Relaxed structures from a DFT study of EtI adsorbed on diamond(100)-(2×1), with one H on each dimer atom

They can include metastable forms and reference structures, such as a clean host or a free molecule. Learned potentials proposed many of the starting structures, and made any amorphous part.

A slab (C130H37I), relaxed in r2SCAN+rVV10 with the first 64 atoms held:
168
Lattice="10.0616 0 0 0 10.0616 0 0 0 29" pbc="T T F"
H 0 0.053 5.001
H 2.515 0.054 5
H 5.031 0.055 5
H 7.546 0.054 5
H 0 2.539 5.028
H 2.516 2.54 5.028
H 5.031 2.541 5.029
H 7.546 2.54 5.028
H 0 5.085 5
H 2.516 5.085 5
H 5.031 5.085 5.001
H 7.546 5.085 5
H 0 7.57 5.028
H 2.517 7.57 5.029
H 5.031 7.57 5.028
H 7.545 7.57 5.029
C 0 0.473 6.012
C 2.515 0.473 6.011
C 5.031 0.474 6.012
C 7.546 0.473 6.011
C 0 2.096 6.029
C 2.515 2.097 6.029
C 5.031 2.097 6.03
C 7.546 2.097 6.029
C 0 5.504 6.012
C 2.515 5.504 6.012
C 5.031 5.504 6.012
C 7.546 5.504 6.012
C 0 7.127 6.03
C 2.516 7.127 6.03
C 5.031 7.127 6.029
C 7.546 7.127 6.03
C 1.258 0.11 6.818
C 3.773 0.11 6.818
C 6.288 0.11 6.818
C 8.804 0.11 6.818
C 1.258 2.446 6.843
C 3.773 2.446 6.844
C 6.289 2.446 6.844
C 8.804 2.446 6.843
C 1.258 5.141 6.818
C 3.773 5.141 6.819
C 6.288 5.141 6.819
C 8.804 5.141 6.818
C 1.258 7.477 6.843
C 3.774 7.477 6.843
C 6.288 7.477 6.843
C 8.804 7.477 6.843
C 1.258 3.808 7.638
C 3.773 3.808 7.638
C 6.289 3.808 7.638
C 8.804 3.808 7.638
C 1.258 8.839 7.638
C 3.773 8.839 7.638
C 6.288 8.839 7.638
C 8.804 8.839 7.638
C 1.258 1.258 7.823
C 3.773 1.258 7.823
C 6.288 1.258 7.823
C 8.804 1.258 7.823
C 1.258 6.289 7.823
C 3.773 6.289 7.824
C 6.288 6.289 7.824
C 8.804 6.289 7.823
C 0 3.808 8.563
C 2.515 3.808 8.563
C 5.031 3.808 8.563
C 7.546 3.808 8.563
C 0 8.84 8.563
C 2.515 8.839 8.563
C 5.031 8.84 8.563
C 7.546 8.839 8.563
C 0 1.261 8.675
C 2.515 1.261 8.675
C 5.031 1.261 8.675
C 7.546 1.261 8.675
C 0 6.292 8.675
C 2.515 6.292 8.675
C 5.031 6.292 8.675
C 7.546 6.292 8.675
C 0 2.556 9.457
C 2.515 2.556 9.457
C 5.031 2.556 9.457
C 7.546 2.556 9.457
C 0 7.587 9.456
C 2.515 7.587 9.456
C 5.031 7.587 9.457
C 7.546 7.587 9.456
C 0 0.009 9.568
C 2.515 0.009 9.569
C 5.031 0.008 9.569
C 7.546 0.009 9.568
C 0 5.039 9.569
C 2.515 5.039 9.569
C 5.031 5.039 9.569
C 7.546 5.039 9.569
C 1.258 2.558 10.308
C 3.773 2.558 10.308
C 6.288 2.558 10.308
C 8.804 2.558 10.308
C 1.258 7.589 10.307
C 3.773 7.589 10.308
C 6.288 7.589 10.308
C 8.804 7.589 10.307
C 1.258 0.009 10.494
C 3.773 0.009 10.494
C 6.288 0.009 10.494
C 8.804 0.009 10.493
C 1.258 5.039 10.494
C 3.773 5.039 10.494
C 6.289 5.039 10.495
C 8.804 5.039 10.494
C 1.258 1.371 11.289
C 3.773 1.371 11.289
C 6.289 1.371 11.29
C 8.804 1.371 11.289
C 1.258 3.706 11.313
C 3.773 3.706 11.314
C 6.288 3.707 11.314
C 8.804 3.707 11.313
C 1.258 6.402 11.288
C 3.774 6.402 11.289
C 6.288 6.402 11.289
C 8.804 6.402 11.288
C 1.258 8.738 11.312
C 3.773 8.738 11.313
C 6.288 8.738 11.313
C 8.804 8.738 11.311
C 0 1.72 12.103
C 2.515 1.72 12.104
C 5.031 1.721 12.103
C 7.547 1.721 12.103
C 0 3.343 12.119
C 2.515 3.343 12.12
C 5.031 3.344 12.12
C 7.546 3.344 12.12
C 0 6.753 12.1
C 2.516 6.752 12.101
C 5.031 6.753 12.103
C 7.546 6.753 12.102
C 0 8.377 12.118
C 2.515 8.377 12.119
C 5.031 8.376 12.12
C 7.546 8.376 12.119
H 0.001 1.278 13.104
H 2.513 1.278 13.105
H 5.029 1.28 13.105
H 7.548 1.28 13.105
H 0 3.762 13.132
H 2.515 3.762 13.132
H 5.031 3.763 13.131
H 7.547 3.763 13.131
H 2.519 6.304 13.102
H 5.031 6.311 13.105
H 7.546 6.31 13.104
H 10.059 6.304 13.099
H -0.001 8.808 13.124
H 2.517 8.804 13.128
H 5.03 8.796 13.131
H 7.546 8.8 13.128
H 1.279 7.53 14.741
H 8.849 7.764 14.976
H 9.383 6.22 15.649
C 0.82 7.735 15.705
C 9.438 7.307 15.772
I 1.04 9.882 15.946
H 1.428 7.313 16.501
H 8.986 7.564 16.73

A slab (C130H37I), relaxed in r2SCAN+rVV10 with the first 64 atoms held:
168
Lattice="10.0616 0 0 0 10.0616 0 0 0 29" pbc="T T F"
H 0 0.053 5.001
H 2.515 0.054 5
H 5.031 0.055 5
H 7.546 0.054 5
H 0 2.539 5.028
H 2.516 2.54 5.028
H 5.031 2.541 5.029
H 7.546 2.54 5.028
H 0 5.085 5
H 2.516 5.085 5
H 5.031 5.085 5.001
H 7.546 5.085 5
H 0 7.57 5.028
H 2.517 7.57 5.029
H 5.031 7.57 5.028
H 7.545 7.57 5.029
C 0 0.473 6.012
C 2.515 0.473 6.011
C 5.031 0.474 6.012
C 7.546 0.473 6.011
C 0 2.096 6.029
C 2.515 2.097 6.029
C 5.031 2.097 6.03
C 7.546 2.097 6.029
C 0 5.504 6.012
C 2.515 5.504 6.012
C 5.031 5.504 6.012
C 7.546 5.504 6.012
C 0 7.127 6.03
C 2.516 7.127 6.03
C 5.031 7.127 6.029
C 7.546 7.127 6.03
C 1.258 0.11 6.818
C 3.773 0.11 6.818
C 6.288 0.11 6.818
C 8.804 0.11 6.818
C 1.258 2.446 6.843
C 3.773 2.446 6.844
C 6.289 2.446 6.844
C 8.804 2.446 6.843
C 1.258 5.141 6.818
C 3.773 5.141 6.819
C 6.288 5.141 6.819
C 8.804 5.141 6.818
C 1.258 7.477 6.843
C 3.774 7.477 6.843
C 6.288 7.477 6.843
C 8.804 7.477 6.843
C 1.258 3.808 7.638
C 3.773 3.808 7.638
C 6.289 3.808 7.638
C 8.804 3.808 7.638
C 1.258 8.839 7.638
C 3.773 8.839 7.638
C 6.288 8.839 7.638
C 8.804 8.839 7.638
C 1.258 1.258 7.823
C 3.773 1.258 7.823
C 6.288 1.258 7.823
C 8.804 1.258 7.823
C 1.258 6.289 7.823
C 3.773 6.289 7.824
C 6.288 6.289 7.824
C 8.804 6.289 7.823
C 0 3.809 8.563
C 2.515 3.809 8.563
C 5.031 3.809 8.563
C 7.546 3.809 8.563
C 0 8.839 8.563
C 2.515 8.839 8.563
C 5.031 8.839 8.563
C 7.546 8.839 8.563
C 0 1.261 8.675
C 2.515 1.261 8.675
C 5.031 1.261 8.675
C 7.546 1.261 8.675
C 0 6.292 8.675
C 2.515 6.292 8.675
C 5.031 6.292 8.675
C 7.546 6.292 8.675
C 0 2.556 9.456
C 2.516 2.556 9.456
C 5.031 2.556 9.456
C 7.546 2.556 9.456
C 0 7.587 9.457
C 2.515 7.587 9.457
C 5.031 7.587 9.457
C 7.546 7.587 9.457
C 0 0.008 9.568
C 2.516 0.008 9.569
C 5.031 0.008 9.569
C 7.546 0.008 9.568
C 0 5.039 9.569
C 2.515 5.039 9.569
C 5.031 5.039 9.569
C 7.546 5.039 9.569
C 1.258 2.558 10.308
C 3.773 2.558 10.307
C 6.289 2.558 10.308
C 8.804 2.558 10.308
C 1.258 7.589 10.308
C 3.773 7.589 10.308
C 6.288 7.589 10.309
C 8.804 7.589 10.308
C 1.258 0.009 10.494
C 3.773 0.009 10.494
C 6.288 0.009 10.494
C 8.804 0.009 10.493
C 1.258 5.04 10.494
C 3.773 5.04 10.495
C 6.288 5.04 10.495
C 8.804 5.04 10.494
C 1.258 1.371 11.289
C 3.774 1.371 11.287
C 6.288 1.371 11.289
C 8.803 1.371 11.288
C 1.258 3.707 11.313
C 3.774 3.707 11.312
C 6.288 3.707 11.313
C 8.804 3.707 11.313
C 1.258 6.402 11.289
C 3.773 6.402 11.29
C 6.288 6.402 11.29
C 8.804 6.402 11.289
C 1.258 8.738 11.314
C 3.773 8.738 11.313
C 6.288 8.738 11.313
C 8.803 8.738 11.313
C -0.001 1.721 12.1
C 2.517 1.721 12.101
C 5.031 1.72 12.103
C 7.546 1.721 12.102
C 0 3.344 12.119
C 2.516 3.344 12.118
C 5.031 3.343 12.12
C 7.546 3.344 12.12
C 0 6.752 12.102
C 2.516 6.753 12.103
C 5.031 6.753 12.103
C 7.546 6.752 12.103
C 0 8.374 12.118
C 2.516 8.375 12.119
C 5.031 8.376 12.12
C 7.546 8.375 12.119
H 2.528 1.278 13.102
H 5.027 1.28 13.104
H 7.545 1.279 13.105
H 10.056 1.278 13.102
H -0.001 3.764 13.131
H 2.519 3.766 13.129
H 5.03 3.762 13.132
H 7.546 3.764 13.131
H 0 6.312 13.105
H 2.516 6.314 13.106
H 5.03 6.314 13.106
H 7.546 6.312 13.105
H 2.525 8.791 13.132
H 5.027 8.796 13.131
H 7.545 8.795 13.131
H 10.058 8.791 13.131
H 1.221 0.004 14.663
H 1.598 2.472 14.985
C 1.409 0.426 15.648
H 10.05 2.014 15.552
C 1.061 1.891 15.735
I 3.527 0.079 15.973
H 0.918 9.883 16.405
H 1.29 2.299 16.719

A slab (C130H37I), relaxed in r2SCAN+rVV10 with the first 64 atoms held:
168
Lattice="10.0616 0 0 0 10.0616 0 0 0 29" pbc="T T F"
H 0 0.053 5.001
H 2.515 0.054 5
H 5.031 0.055 5
H 7.546 0.054 5
H 0 2.539 5.028
H 2.516 2.54 5.028
H 5.031 2.541 5.029
H 7.546 2.54 5.028
H 0 5.085 5
H 2.516 5.085 5
H 5.031 5.085 5.001
H 7.546 5.085 5
H 0 7.57 5.028
H 2.517 7.57 5.029
H 5.031 7.57 5.028
H 7.545 7.57 5.029
C 0 0.473 6.012
C 2.515 0.473 6.011
C 5.031 0.474 6.012
C 7.546 0.473 6.011
C 0 2.096 6.029
C 2.515 2.097 6.029
C 5.031 2.097 6.03
C 7.546 2.097 6.029
C 0 5.504 6.012
C 2.515 5.504 6.012
C 5.031 5.504 6.012
C 7.546 5.504 6.012
C 0 7.127 6.03
C 2.516 7.127 6.03
C 5.031 7.127 6.029
C 7.546 7.127 6.03
C 1.258 0.11 6.818
C 3.773 0.11 6.818
C 6.288 0.11 6.818
C 8.804 0.11 6.818
C 1.258 2.446 6.843
C 3.773 2.446 6.844
C 6.289 2.446 6.844
C 8.804 2.446 6.843
C 1.258 5.141 6.818
C 3.773 5.141 6.819
C 6.288 5.141 6.819
C 8.804 5.141 6.818
C 1.258 7.477 6.843
C 3.774 7.477 6.843
C 6.288 7.477 6.843
C 8.804 7.477 6.843
C 1.258 3.808 7.638
C 3.773 3.808 7.638
C 6.289 3.808 7.638
C 8.804 3.808 7.638
C 1.258 8.839 7.638
C 3.773 8.839 7.638
C 6.288 8.839 7.638
C 8.804 8.839 7.638
C 1.258 1.258 7.823
C 3.773 1.258 7.823
C 6.288 1.258 7.823
C 8.804 1.258 7.823
C 1.258 6.289 7.823
C 3.773 6.289 7.824
C 6.288 6.289 7.824
C 8.804 6.289 7.823
C 0 3.809 8.563
C 2.515 3.809 8.563
C 5.031 3.809 8.563
C 7.546 3.809 8.563
C 0 8.839 8.563
C 2.515 8.839 8.563
C 5.031 8.839 8.563
C 7.546 8.839 8.563
C 0 1.261 8.675
C 2.515 1.261 8.675
C 5.031 1.261 8.675
C 7.546 1.261 8.675
C 0 6.292 8.675
C 2.515 6.292 8.675
C 5.031 6.292 8.675
C 7.546 6.292 8.675
C 0 2.556 9.456
C 2.515 2.556 9.456
C 5.031 2.556 9.456
C 7.546 2.556 9.456
C 0 7.587 9.457
C 2.515 7.587 9.457
C 5.031 7.587 9.457
C 7.546 7.587 9.457
C 0 0.008 9.569
C 2.515 0.008 9.569
C 5.031 0.008 9.569
C 7.546 0.008 9.569
C 0 5.039 9.569
C 2.515 5.039 9.569
C 5.031 5.039 9.569
C 7.546 5.039 9.569
C 1.258 2.558 10.308
C 3.773 2.558 10.307
C 6.289 2.558 10.307
C 8.804 2.558 10.308
C 1.258 7.589 10.309
C 3.773 7.589 10.308
C 6.289 7.589 10.308
C 8.804 7.589 10.309
C 1.258 0.009 10.494
C 3.773 0.008 10.494
C 6.289 0.009 10.494
C 8.804 0.009 10.494
C 1.258 5.04 10.494
C 3.773 5.04 10.494
C 6.289 5.04 10.494
C 8.804 5.04 10.494
C 1.257 1.371 11.288
C 3.773 1.371 11.288
C 6.289 1.371 11.288
C 8.804 1.371 11.289
C 1.258 3.707 11.312
C 3.773 3.707 11.312
C 6.289 3.707 11.312
C 8.804 3.707 11.313
C 1.258 6.402 11.289
C 3.773 6.402 11.289
C 6.288 6.402 11.289
C 8.804 6.402 11.29
C 1.258 8.737 11.314
C 3.773 8.737 11.314
C 6.288 8.738 11.313
C 8.804 8.738 11.313
C 0 1.722 12.103
C 2.515 1.722 12.101
C 5.031 1.722 12.1
C 7.546 1.722 12.102
C 0 3.345 12.12
C 2.515 3.345 12.119
C 5.031 3.345 12.118
C 7.546 3.345 12.119
C 0 6.752 12.103
C 2.516 6.751 12.104
C 5.031 6.751 12.103
C 7.546 6.752 12.103
C 0 8.374 12.12
C 2.515 8.374 12.12
C 5.031 8.374 12.12
C 7.546 8.375 12.12
H 0 1.28 13.105
H 2.511 1.273 13.101
H 5.033 1.273 13.099
H 7.546 1.279 13.104
H 0.001 3.765 13.131
H 2.514 3.773 13.128
H 5.032 3.777 13.124
H 7.546 3.769 13.129
H 0.001 6.311 13.105
H 2.518 6.309 13.105
H 5.029 6.309 13.104
H 7.544 6.311 13.106
H 0 8.793 13.131
H 2.515 8.793 13.132
H 5.031 8.793 13.132
H 7.546 8.793 13.132
H 3.729 2.486 14.742
H 6.221 2.712 14.983
H 5.68 1.171 15.658
C 4.186 2.691 15.707
C 5.628 2.258 15.778
I 3.973 4.838 15.946
H 3.574 2.272 16.502
H 6.079 2.516 16.736
